Relaxed surfaces of InP (P63mc)

Miller indices refer to the conventional cell with roughly a = 4.2 Å, c = 6.8 Å. A slab's termination, or an adsorbate's site, needn't be the most stable one. Unless it was free, the lattice is the bulk crystal's, which may come from another functional.

A (10-13) slab (28 In and 28 P atoms), relaxed in r2SCAN+rVV10 with the first 24 atoms held:
56
Lattice="8.3109 0 0 2.0777 12.7692 0 0 0 26.4273" pbc="T T F"
In 2.078 6.477 11.013
In 6.233 6.477 11.013
P 4.155 10.883 11.25
P 8.311 10.883 11.25
In 2.078 12.354 11.334
In 6.233 12.354 11.334
P 2.078 3.991 11.571
P 6.233 3.991 11.571
In 4.155 3.434 12.935
In 8.311 3.434 12.935
P 2.078 7.84 13.172
P 6.233 7.84 13.172
In 4.155 9.312 13.255
In 8.311 9.312 13.255
P 4.155 0.948 13.492
P 8.311 0.948 13.492
In 2.078 0.391 14.857
In 6.233 0.391 14.857
P 4.155 4.797 15.094
P 8.311 4.797 15.094
In 2.078 6.269 15.177
In 6.233 6.269 15.177
P 4.155 10.675 15.414
P 8.311 10.675 15.414
P 2.095 4.076 7.184
P 6.216 4.054 7.202
P 2.102 9.848 7.515
P 6.209 9.846 7.514
In 6.908 12.214 7.615
In 9.716 12.216 7.617
In 8.306 5.234 7.912
In 4.161 5.285 7.958
In 8.311 9.498 8.968
In 4.156 9.642 8.969
P 4.141 1.182 9.342
P 8.326 1.185 9.341
In 2.08 2.674 9.32
In 6.232 2.659 9.358
P 8.311 7.039 9.682
P 4.156 7.11 9.691
In 6.233 10.299 16.838
In 2.078 10.153 16.864
P 6.234 1.698 16.991
P 2.076 1.901 17.068
In 4.259 3.265 17.177
In 8.206 3.266 17.173
P 6.231 7.787 17.257
P 2.077 7.547 17.46
In 4.284 6.583 18.273
In 8.179 6.582 18.269
In 4.147 12.63 18.545
In 8.321 12.529 18.584
P 2.109 11.295 19.167
P 6.205 11.333 19.181
P 5.112 4.481 19.348
P 7.354 4.482 19.347

A (10-10) slab (8 In and 8 P atoms), relaxed in r2SCAN+rVV10:
16
Lattice="4.1555 0 0 0 6.8186 0 0 0 26.3358" pbc="T T F"
P 2.078 2.65 6.916
In 2.078 0.334 7.697
In 0 3.288 8.253
P 0 5.893 8.387
P 0 2.511 10.723
In 0 6.775 10.823
In 2.078 3.335 11.936
P 2.078 5.895 11.992
P 2.078 2.485 14.343
In 2.078 6.744 14.4
In 0 3.366 15.513
P 0 5.921 15.612
P 0 2.483 17.949
In 0 6.698 18.083
In 2.078 3.743 18.639
P 2.078 6.059 19.419

A (11-20) slab (14 In and 14 P atoms), relaxed in r2SCAN+rVV10:
28
Lattice="6.8186 0 0 0 7.1975 0 0 0 26.8064" pbc="T T F"
P 5.995 2.264 6.967
P 2.585 4.934 6.967
In 3.646 2.77 7.613
In 0.236 4.427 7.613
P 2.509 1.2 9.243
In 6.755 1.216 9.166
In 3.346 5.982 9.166
P 5.918 5.998 9.243
In 3.359 2.398 11.346
P 5.92 2.389 11.303
P 2.51 4.809 11.303
In 6.768 4.799 11.346
P 2.496 1.189 13.403
In 6.759 1.215 13.403
In 3.349 5.982 13.403
P 5.905 6.009 13.403
In 3.359 2.398 15.46
P 5.92 2.389 15.503
P 2.51 4.809 15.503
In 6.768 4.799 15.46
P 2.509 1.2 17.563
In 6.755 1.216 17.64
In 3.346 5.982 17.64
P 5.918 5.998 17.563
In 3.646 2.77 19.193
In 0.236 4.427 19.193
P 5.995 2.264 19.84
P 2.585 4.934 19.84

A (21-30) slab (16 In and 16 P atoms), relaxed in r2SCAN+rVV10:
32
Lattice="6.8186 0 0 0 10.9944 0 0 0 24.3148" pbc="T T F"
P 2.58 8.742 6.954
P 5.977 6.125 7.484
In 0.248 8.355 7.706
In 3.627 6.752 8.017
P 2.603 1.665 8.247
In 3.27 10.288 8.879
In 0.281 1.389 8.996
P 5.87 10.191 8.996
In 6.746 5.509 9.836
P 2.499 5.463 9.883
In 3.321 3.048 10.243
P 5.891 3.142 10.33
P 2.481 9.42 11.198
In 6.729 9.406 11.32
P 5.9 7.032 11.731
In 3.333 7.051 11.7
P 2.491 2.391 12.583
In 6.742 2.372 12.614
In 3.32 0.017 12.995
P 5.891 0.004 13.117
P 2.481 6.282 13.985
In 6.73 6.376 14.072
P 5.908 3.961 14.431
In 3.336 3.915 14.479
In 3.69 8.035 15.319
P 2.461 10.227 15.319
In 6.679 10.13 15.436
P 6.012 7.759 16.068
In 0.217 2.672 16.298
In 3.657 1.069 16.609
P 2.568 3.298 16.831
P 5.989 0.682 17.361
